Relaxed structures: I-42d ZnSnP2(100) on Cmc21 Cs2S3(010)

2 cells of ZnSnP2(100) on 2 of Cs2S3(010), with [001] along [10-1]; the film is strained by +0.2% and −3.8% in the plane and +1.8% along its normal. The learned potential PET-MAD placed the film on the substrate, for up to three pairs of terminations. DFT then relaxed up to 6 Å on each side of the interface, with the rest of the substrate held and the rest of the film rigid, and the same atoms of each slab alone.

The interface (32 Cs, 64 P, 48 S, 32 Sn and 32 Zn atoms), relaxed in r2SCAN+rVV10:
208
Lattice="7.6703 7.9851 0 -7.6703 7.9851 0 0 0 60.48" pbc="T T F"
Cs -0.004 0.148 7.475
Cs -0.004 8.133 7.475
Cs -3.835 5.561 7.665
Cs 3.835 5.561 7.665
S -2.164 2.641 8.407
S 2.157 2.639 8.395
S -2.164 10.627 8.407
S 2.157 10.625 8.395
S -3.841 9.459 8.819
S 3.83 9.459 8.819
S -0.008 5.481 9.748
S -0.008 13.466 9.748
S -5.984 6.635 10.185
S -1.699 6.634 10.192
S 1.686 6.635 10.185
S 5.971 6.634 10.192
Cs 0.005 1.77 10.97
Cs 0.005 9.755 10.97
Cs -3.837 11.877 11.301
Cs 3.834 11.877 11.301
Cs -3.835 7.94 12.794
Cs 3.835 7.94 12.794
Cs 0 5.717 13.166
Cs 0 13.702 13.166
S -1.674 2.646 13.881
S 1.674 2.646 13.881
S -1.674 10.631 13.881
S 1.674 10.631 13.881
S 0 1.493 14.332
S 0 9.478 14.332
S -3.835 5.485 15.253
S 3.835 5.485 15.253
S -5.509 6.638 15.704
S -2.161 6.638 15.704
S 2.161 6.638 15.704
S 5.509 6.638 15.704
Cs -3.835 9.71 16.419
Cs 3.835 9.71 16.419
Cs 0 3.948 16.791
Cs 0 11.933 16.791
Cs 0 7.94 18.27
Cs 0 15.926 18.27
Cs -3.835 5.717 18.642
Cs 3.835 5.717 18.642
S -2.161 2.646 19.358
S 2.161 2.646 19.358
S -2.161 10.631 19.358
S 2.161 10.631 19.358
S -3.835 9.478 19.808
S 3.835 9.478 19.808
S 0 5.485 20.729
S 0 13.47 20.729
S -5.996 6.638 21.18
S -1.674 6.638 21.18
S 1.674 6.638 21.18
S 5.996 6.638 21.18
Cs 0 1.725 21.895
Cs 0 9.71 21.895
Cs -3.835 11.933 22.267
Cs 3.835 11.933 22.267
Cs -3.873 8.027 23.698
Cs 3.828 7.798 23.803
Cs -0.001 5.779 24.104
Cs 0.019 13.626 24.12
S -1.759 2.608 24.76
S 1.609 2.68 24.89
S 1.781 10.5 24.895
S -1.617 10.572 24.917
S -0.065 1.494 25.278
S 0.058 9.382 25.311
S 3.761 5.242 26.185
S -3.828 5.632 26.17
S -5.526 6.704 26.619
S -2.212 6.855 26.565
S 2.189 6.47 26.742
S 5.513 6.169 26.763
Cs 4.2 9.198 27.421
Cs -0.314 4.193 27.537
Cs -3.971 9.722 27.476
Cs 0.362 11.933 27.695
P -0.123 1.633 29.933
P -3.918 5.766 29.891
P -0.211 15.394 29.92
P 3.645 11.531 29.984
Sn 2.042 2.414 31.345
Sn -1.779 6.397 31.331
Sn -5.877 6.664 31.412
Sn -2.052 2.646 31.455
Zn 5.999 6.732 31.599
Zn 2.207 10.756 31.658
Zn 0.907 6.544 31.783
Zn -2.936 10.525 31.866
P 1.625 8.648 32.578
P -2.214 12.633 32.592
P 1.487 4.529 32.749
P -2.341 8.496 32.757
P 5.478 8.56 32.884
P 1.646 12.602 32.885
P -2.118 4.583 33.06
P -5.964 8.576 33.053
Sn 3.492 4.658 34.224
Sn -0.332 8.65 34.224
Zn -0.279 0.606 34.27
Zn -4.109 4.601 34.27
Sn 3.484 8.585 34.314
Sn -0.348 12.584 34.317
Zn -0.232 4.573 34.372
Zn -4.076 8.562 34.368
P -0.274 2.574 35.592
P -4.109 6.566 35.592
P -0.17 6.556 35.668
P -4.008 10.548 35.665
P 3.43 10.688 35.69
P -0.404 14.683 35.694
P 3.548 6.591 35.813
P -0.288 10.584 35.813
Sn -2.208 2.601 37.158
Sn 1.636 2.6 37.159
Sn -6.044 6.593 37.158
Sn -2.199 6.593 37.159
Zn 1.631 6.596 37.164
Zn 5.464 6.589 37.163
Zn -2.205 10.589 37.164
Zn 1.629 10.581 37.163
P 1.631 8.589 38.444
P -2.205 12.582 38.444
P 1.536 4.686 38.557
P 5.559 8.499 38.557
P -2.299 8.679 38.557
P 1.724 12.491 38.557
P -2.205 4.595 38.681
P -6.04 8.588 38.681
Zn -0.287 0.608 40.032
Zn -4.122 4.6 40.032
Zn -0.288 4.592 40.03
Sn 3.544 4.597 40.026
Zn -4.123 8.585 40.03
Sn -0.291 8.59 40.026
Sn 3.554 8.589 40.027
Sn -0.282 12.582 40.027
P -0.287 2.6 41.311
P -4.122 6.593 41.311
P -0.193 6.503 41.425
P -4.028 10.495 41.425
P 3.454 10.675 41.425
P -0.381 14.667 41.425
P 3.548 6.591 41.548
P -0.288 10.584 41.548
Sn -2.208 2.601 42.893
Sn 1.636 2.6 42.894
Sn -6.044 6.593 42.893
Sn -2.199 6.593 42.894
Zn 1.631 6.596 42.899
Zn 5.464 6.589 42.898
Zn -2.205 10.589 42.899
Zn 1.629 10.581 42.898
P 1.631 8.589 44.178
P -2.205 12.582 44.178
P 1.536 4.686 44.292
P 5.559 8.499 44.292
P -2.299 8.679 44.292
P 1.724 12.491 44.292
P -2.205 4.595 44.415
P -6.04 8.588 44.415
Zn -0.287 0.608 45.766
Zn -4.122 4.6 45.766
Zn -0.288 4.592 45.765
Sn 3.544 4.597 45.76
Zn -4.123 8.585 45.765
Sn -0.291 8.59 45.76
Sn 3.554 8.589 45.761
Sn -0.282 12.582 45.761
P -0.287 2.6 47.045
P -4.122 6.593 47.045
P -0.193 6.503 47.159
P -4.028 10.495 47.159
P 3.454 10.675 47.159
P -0.381 14.667 47.159
P 3.548 6.591 47.282
P -0.288 10.584 47.282
Sn 1.626 2.559 48.633
Sn -2.209 6.552 48.633
Zn 1.63 6.611 48.648
Zn 5.438 6.609 48.589
Zn -2.205 10.603 48.648
Zn 1.603 10.602 48.589
Sn -2.171 2.554 48.657
Sn -6.006 6.546 48.657
P 1.601 8.659 49.81
P -2.234 12.651 49.81
P 1.598 4.628 49.994
P -2.237 8.62 49.994
P 5.397 8.458 50.077
P 1.562 12.45 50.077
P -2.167 4.566 50.265
P -6.003 8.559 50.265
Zn 7.317 7.732 51.102
Zn 3.482 11.725 51.102
Zn -0.15 5.222 51.346
Zn -3.985 9.214 51.346
Sn 3.589 4.806 51.51
Sn -0.246 8.798 51.51
Sn 3.367 9.01 51.55
Sn -0.469 13.003 51.55
P 0.506 6.778 52.939
P -3.329 10.77 52.939
P 2.718 6.847 52.971
P -1.118 10.84 52.971

The strained slab of I-42d ZnSnP2(100) alone (64 P, 32 Sn and 32 Zn atoms), relaxed in r2SCAN+rVV10:
128
Lattice="7.6703 7.9851 0 -7.6703 7.9851 0 0 0 38.4" pbc="T T F"
P -0.05 1.703 7.675
P -3.887 5.695 7.675
P 3.688 11.451 7.701
P -0.147 15.444 7.702
Sn 2.045 2.386 9.137
Sn -1.792 6.378 9.137
Sn -2.018 2.644 9.179
Sn -5.853 6.638 9.18
Zn 6.049 6.747 9.362
Zn 2.214 10.739 9.362
Zn 0.888 6.527 9.588
Zn -2.946 10.52 9.587
P 1.626 8.636 10.344
P -2.209 12.629 10.344
P 1.49 4.511 10.531
P -2.344 8.504 10.531
P 5.491 8.573 10.633
P 1.655 12.566 10.633
P -2.113 4.548 10.836
P -5.948 8.541 10.836
Zn -0.276 0.588 12.029
Zn -4.111 4.581 12.028
Sn 3.507 4.655 11.988
Sn -0.328 8.647 11.989
Zn -0.23 4.56 12.147
Zn -4.065 8.553 12.147
Sn 3.497 8.573 12.066
Sn -0.338 12.566 12.066
P -0.267 2.556 13.357
P -4.103 6.549 13.357
P -0.165 6.551 13.433
P -4.001 10.543 13.433
P 3.435 10.671 13.455
P -0.4 14.663 13.455
P 3.553 6.582 13.577
P -0.282 10.574 13.577
Sn -2.203 2.591 14.922
Sn 1.642 2.59 14.923
Sn -6.038 6.584 14.922
Sn -2.193 6.583 14.923
Zn 1.636 6.587 14.928
Zn 5.47 6.579 14.927
Zn -2.199 10.579 14.928
Zn 1.635 10.571 14.927
P 1.636 8.579 16.207
P -2.199 12.572 16.207
P 1.542 4.676 16.321
P 5.565 8.489 16.321
P -2.293 8.669 16.321
P 1.73 12.482 16.321
P -2.199 4.585 16.444
P -6.034 8.578 16.444
Zn -0.281 0.598 17.795
Zn -4.116 4.59 17.795
Zn -0.282 4.583 17.794
Sn 3.55 4.588 17.789
Zn -4.118 8.575 17.794
Sn -0.285 8.58 17.789
Sn 3.559 8.579 17.79
Sn -0.276 12.572 17.79
P -0.281 2.59 19.074
P -4.116 6.583 19.074
P -0.187 6.493 19.188
P -4.022 10.485 19.188
P 3.46 10.665 19.188
P -0.375 14.658 19.188
P 3.553 6.582 19.311
P -0.282 10.574 19.311
Sn -2.203 2.591 20.656
Sn 1.642 2.59 20.657
Sn -6.038 6.584 20.656
Sn -2.193 6.583 20.657
Zn 1.636 6.587 20.662
Zn 5.47 6.579 20.661
Zn -2.199 10.579 20.662
Zn 1.635 10.571 20.661
P 1.636 8.579 21.942
P -2.199 12.572 21.942
P 1.542 4.676 22.055
P 5.565 8.489 22.055
P -2.293 8.669 22.055
P 1.73 12.482 22.055
P -2.199 4.585 22.179
P -6.034 8.578 22.179
Zn -0.281 0.598 23.53
Zn -4.116 4.59 23.53
Zn -0.282 4.583 23.528
Sn 3.55 4.588 23.524
Zn -4.118 8.575 23.528
Sn -0.285 8.58 23.524
Sn 3.559 8.579 23.524
Sn -0.276 12.572 23.524
P -0.281 2.59 24.809
P -4.116 6.583 24.809
P -0.187 6.493 24.922
P -4.022 10.485 24.922
P 3.46 10.665 24.923
P -0.375 14.658 24.923
P 3.553 6.582 25.046
P -0.282 10.574 25.046
Sn -2.165 2.544 26.42
Sn 1.632 2.55 26.396
Sn -6 6.537 26.42
Sn -2.203 6.542 26.396
Zn 1.636 6.601 26.411
Zn 5.444 6.599 26.352
Zn -2.199 10.594 26.411
Zn 1.609 10.592 26.352
P 1.607 8.649 27.574
P -2.228 12.642 27.574
P 1.604 4.618 27.758
P 5.403 8.448 27.84
P -2.231 8.61 27.758
P 1.568 12.44 27.84
P -2.161 4.556 28.029
P -5.997 8.549 28.029
Zn 7.323 7.723 28.865
Zn 3.488 11.715 28.865
Zn -0.144 5.212 29.109
Zn -3.979 9.205 29.109
Sn 3.595 4.796 29.274
Sn -0.241 8.788 29.274
Sn 3.372 9.001 29.313
Sn -0.463 12.993 29.313
P 0.512 6.768 30.703
P 2.724 6.838 30.734
P -3.323 10.76 30.703
P -1.112 10.83 30.734
